Relaxed crystal structures

HgInAlS4 (I-4), relaxed in HSE06:
{"group": "I-4", "cell": {"a": 5.792, "c": 10.395}, "sites": [["Hg", "2a", 0, 0, 0], ["In", "2b", 0, 0, 0.5], ["Al", "2c", 0, 0.5, 0.25], ["S", "8g", 0.2314, 0.2554, 0.3594]]}

Ag2HgI4 (I-4), relaxed in PBE:
{"group": "I-4", "cell": {"a": 6.523, "c": 13.175}, "sites": [["Hg", "2a", 0, 0, 0], ["Ag", "2b", 0, 0, 0.5], ["Ag", "2c", 0, 0.5, 0.25], ["I", "8g", 0.2581, 0.2411, 0.3705]]}

AgHgTaSe4 (I-4), relaxed in HSE06:
{"group": "I-4", "cell": {"a": 6.13, "c": 11.256}, "sites": [["Hg", "2a", 0, 0, 0], ["Ag", "2b", 0, 0, 0.5], ["Ta", "2c", 0, 0.5, 0.25], ["Se", "8g", 0.2371, 0.2624, 0.361]]}

Tl2HgI4 (I-4), relaxed in PBE:
{"group": "I-4", "cell": {"a": 7.38, "c": 14.389}, "sites": [["Hg", "2a", 0, 0, 0], ["Tl", "2b", 0, 0, 0.5], ["Tl", "2c", 0, 0.5, 0.25], ["I", "8g", 0.3116, 0.2575, 0.3785]]}

TlAgHgI4 (I-4), relaxed in HSE06:
{"group": "I-4", "cell": {"a": 7.745, "c": 11.351}, "sites": [["Ag", "2a", 0, 0, 0], ["Tl", "2b", 0, 0, 0.5], ["Hg", "2c", 0, 0.5, 0.25], ["I", "8g", 0.2609, 0.3041, 0.3624]]}

PbHgSiSe4 (I-4), relaxed in PBE:
{"group": "I-4", "cell": {"a": 6.955, "c": 8.039}, "sites": [["Si", "2a", 0, 0, 0], ["Pb", "2b", 0, 0, 0.5], ["Hg", "2c", 0, 0.5, 0.25], ["Se", "8g", 0.3215, 0.2962, 0.3358]]}

PbHgSiS4 (I-4), relaxed in HSE06:
{"group": "I-4", "cell": {"a": 6.623, "c": 7.627}, "sites": [["Si", "2a", 0, 0, 0], ["Pb", "2b", 0, 0, 0.5], ["Hg", "2c", 0, 0.5, 0.25], ["S", "8g", 0.3211, 0.3062, 0.3404]]}

TlCuHgI4 (I-4), relaxed in HSE06:
{"group": "I-4", "cell": {"a": 7.785, "c": 9.538}, "sites": [["Cu", "2a", 0, 0, 0], ["Tl", "2b", 0, 0, 0.5], ["Hg", "2c", 0, 0.5, 0.25], ["I", "8g", 0.2866, 0.3106, 0.3528]]}

PbHgZrS4 (I-4), relaxed in HSE06:
{"group": "I-4", "cell": {"a": 6.994, "c": 7.621}, "sites": [["Zr", "2a", 0, 0, 0], ["Pb", "2b", 0, 0, 0.5], ["Hg", "2c", 0, 0.5, 0.25], ["S", "8g", 0.3057, 0.303, 0.3103]]}

TlHgTaS4 (I-4), relaxed in PBE:
{"group": "I-4", "cell": {"a": 6.988, "c": 8.566}, "sites": [["Ta", "2a", 0, 0, 0], ["Tl", "2b", 0, 0, 0.5], ["Hg", "2c", 0, 0.5, 0.25], ["S", "8g", 0.3026, 0.3173, 0.3461]]}

Hg2SiTe4 (I-4), relaxed in HSE06:
{"group": "I-4", "cell": {"a": 6.119, "c": 12.297}, "sites": [["Hg", "2a", 0, 0, 0], ["Si", "2b", 0, 0, 0.5], ["Hg", "2c", 0, 0.5, 0.25], ["Te", "8g", 0.2544, 0.1967, 0.3709]]}
